Relaxed crystal structures

Sn2GeTe3 (P-3m1), relaxed in r2SCAN+rVV10:
{"group": "P-3m1", "cell": {"a": 4.376, "c": 10.746}, "sites": [["Sn", "2d", "1/3", "2/3", 0.3259], ["Ge", "1a", 0, 0, 0], ["Te", "1b", 0, 0, 0.5], ["Te", "2d", "1/3", "2/3", 0.8474]]}

Cs2GeTe3 (C2/m), relaxed in r2SCAN+rVV10:
{"group": "C2/m", "cell": {"a": 13.002, "b": 8.195, "c": 10.408, "beta": 88.53}, "sites": [["Cs", "4i", 0.6305, 0, 0.1208], ["Cs", "4i", 0.1562, 0, 0.4277], ["Ge", "4i", 0.0607, 0, 0.8406], ["Te", "4i", 0.1336, 0, 0.0767], ["Te", "8j", 0.1008, 0.2653, 0.726]]}

Li2TiTe3 (C2/m), relaxed in r2SCAN+rVV10:
{"group": "C2/m", "cell": {"a": 7.016, "b": 12.18, "c": 7.178, "beta": 109.14}, "sites": [["Ti", "4g", 0, 0.1698, 0], ["Li", "2b", 0, 0.5, 0], ["Li", "2c", 0, 0, 0.5], ["Li", "4h", 0, 0.6596, 0.5], ["Te", "4i", 0.2274, 0, 0.2338], ["Te", "8j", 0.2555, 0.3244, 0.2377]]}

KBa2Te3 (C2/m), relaxed in r2SCAN+rVV10:
{"group": "C2/m", "cell": {"a": 40.47, "b": 4.94, "c": 4.995, "beta": 95.92}, "sites": [["Te", "4i", 0.0294, 0, 0.1731], ["K", "4i", 0.5365, 0, 0.6961], ["Ba", "4i", 0.1196, 0, 0.1408], ["Te", "4i", 0.6199, 0, 0.6406], ["Te", "4i", 0.2062, 0, 0.2136], ["Ba", "4i", 0.7065, 0, 0.714]]}

NaBa2Te3 (C2/m), relaxed in r2SCAN+rVV10:
{"group": "C2/m", "cell": {"a": 8.431, "b": 15.415, "c": 8.35, "beta": 113.18}, "sites": [["Na", "4g", 0, 0.1958, 0], ["Ba", "2b", 0, 0.5, 0], ["Ba", "2c", 0, 0, 0.5], ["Ba", "4h", 0, 0.6827, 0.5], ["Te", "4i", 0.1528, 0, 0.153], ["Te", "8j", 0.2398, 0.3368, 0.2554]]}

Sr2SnTe3 (Imm2), relaxed in r2SCAN+rVV10:
{"group": "Imm2", "cell": {"a": 4.626, "b": 19.801, "c": 4.683}, "sites": [["Sn", "2a", 0, 0, 0.026], ["Te", "2b", 0, 0.5, 0.9595], ["Te", "4d", 0, 0.164, -0.0043], ["Sr", "4d", 0, 0.3338, -0.0053]]}

Ba2SnTe3 (Imm2), relaxed in r2SCAN+rVV10:
{"group": "Imm2", "cell": {"a": 4.781, "b": 20.461, "c": 4.964}, "sites": [["Sn", "2a", 0, 0, 0.05], ["Te", "2b", 0, 0.5, 0.9339], ["Te", "4d", 0, 0.1614, 0.0223], ["Ba", "4d", 0, 0.3346, 1.0209]]}

Ba2HgTe3 (Cmcm), relaxed in r2SCAN+rVV10:
{"group": "Cmcm", "cell": {"a": 4.709, "b": 15.141, "c": 12.876}, "sites": [["Ba", "4c", 0, 0.7507, 0.25], ["Ba", "4a", 0, 0, 0], ["Hg", "4c", 0, 0.4584, 0.25], ["Te", "4c", 0, 0.0779, 0.25], ["Te", "8f", 0, 0.3448, 0.076]]}

Ba2Te3Cl (Cmmm), relaxed in r2SCAN+rVV10:
{"group": "Cmmm", "cell": {"a": 10.569, "b": 9.742, "c": 8.588}, "sites": [["Ba", "8m", 0.25, 0.25, 0.262], ["Te", "4g", 0.1323, 0, 0], ["Te", "4i", 0, 0.3575, 0], ["Te", "4j", 0, 0.1415, 0.5], ["Cl", "4h", 0.3312, 0, 0.5]]}

Sr2SnTe3 (P-3m1), relaxed in r2SCAN+rVV10:
{"group": "P-3m1", "cell": {"a": 4.643, "c": 11.429}, "sites": [["Sr", "2d", "1/3", "2/3", 0.3296], ["Sn", "1a", 0, 0, 0], ["Te", "1b", 0, 0, 0.5], ["Te", "2d", "1/3", "2/3", 0.8426]]}

Sr2SnTe3 (I4/mmm), relaxed in r2SCAN+rVV10:
{"group": "I4/mmm", "cell": {"a": 4.639, "c": 19.779}, "sites": [["Sn", "2a", 0, 0, 0], ["Te", "2b", 0, 0, 0.5], ["Te", "4e", 0, 0, 0.1638], ["Sr", "4e", 0, 0, 0.334]]}

Sr2SnTe3 (Pmn21), relaxed in r2SCAN+rVV10:
{"group": "Pmn2_1", "cell": {"a": 4.626, "b": 19.79, "c": 4.676}, "sites": [["Sn", "2a", 0, 0.0803, 0.035], ["Te", "2a", 0, 0.2457, 0.0162], ["Sr", "2a", 0, 0.4155, 0.0192], ["Te", "2a", 0, 0.5843, 0.0192], ["Sr", "2a", 0, 0.7532, 0.015], ["Te", "2a", 0, 0.9215, 0.9721]]}

Ba2SnTe3 (Pmn21), relaxed in r2SCAN+rVV10:
{"group": "Pmn2_1", "cell": {"a": 4.785, "b": 20.402, "c": 4.951}, "sites": [["Sn", "2a", 0, 0.0802, 0.035], ["Te", "2a", 0, 0.242, 0.0629], ["Ba", "2a", 0, 0.4142, 0.063], ["Te", "2a", 0, 0.5867, 0.0628], ["Ba", "2a", 0, 0.7599, 0.0601], ["Te", "2a", 0, 0.9276, 0.9209]]}

Ba2SnTe3 (Imm2), relaxed in r2SCAN+rVV10:
{"group": "Imm2", "cell": {"a": 4.785, "b": 61.316, "c": 4.948}, "sites": [["Sn", "2a", 0, 0, 0.035], ["Te", "4d", 0, 0.0507, 0.9132], ["Ba", "4d", 0, 0.1064, 0.0193], ["Te", "4d", 0, 0.1639, 0.0229], ["Ba", "4d", 0, 0.2213, 0.0226], ["Te", "4d", 0, 0.2788, 0.0226], ["Ba", "4d", 0, 0.3362, 0.0231], ["Te", "4d", 0, 0.3938, 0.0211], ["Sn", "4d", 0, 0.4481, 0.0278], ["Te", "2b", 0, 0.5, 0.9355]]}

Ba2SnTe3 (Imm2), relaxed in r2SCAN+rVV10:
{"group": "Imm2", "cell": {"a": 4.816, "b": 14.471, "c": 6.919}, "sites": [["Sn", "2a", 0, 0, 0.02], ["Te", "2a", 0, 0, 0.449], ["Ba", "4d", 0, 0.3308, -0.0096], ["Te", "4d", 0, 0.345, 0.4925]]}
